Relaxed structures: KLuPo2

In KLuPo2, every Lu atom was replaced by Sc or Y. Each began in the structure of KLuPo2, and the atoms and the lattice relaxed within its symmetry.

KLuPo2 (P63/mmc), relaxed in PBEsol (our DFT code):
{"group": "P6_3/mmc", "cell": {"a": 4.453, "c": 16.699}, "sites": [["K", "2c", "1/3", "2/3", 0.25], ["Lu", "2a", 0, 0, 0], ["Po", "4f", "1/3", "2/3", 0.6041]]}

KLuPo2 (P63/mmc), relaxed in vdW-DF-C09 (SIESTA):
{"group": "P6_3/mmc", "cell": {"a": 4.451, "c": 16.664}, "sites": [["K", "2c", "1/3", "2/3", 0.25], ["Lu", "2a", 0, 0, 0], ["Po", "4f", "1/3", "2/3", 0.6051]]}

KScPo2 (P63/mmc), relaxed in vdW-DF-C09 (SIESTA):
{"group": "P6_3/mmc", "cell": {"a": 4.347, "c": 16.596}, "sites": [["K", "2c", "1/3", "2/3", 0.25], ["Po", "4f", "1/3", "2/3", 0.6016], ["Sc", "2a", 0, 0, 0]]}

KYPo2 (P63/mmc), relaxed in PBEsol (our DFT code):
{"group": "P6_3/mmc", "cell": {"a": 4.513, "c": 16.72}, "sites": [["K", "2c", "1/3", "2/3", 0.25], ["Po", "4f", "1/3", "2/3", 0.606], ["Y", "2a", 0, 0, 0]]}

KYPo2 (P63/mmc), relaxed in vdW-DF-C09 (SIESTA):
{"group": "P6_3/mmc", "cell": {"a": 4.508, "c": 16.68}, "sites": [["K", "2c", "1/3", "2/3", 0.25], ["Po", "4f", "1/3", "2/3", 0.6069], ["Y", "2a", 0, 0, 0]]}
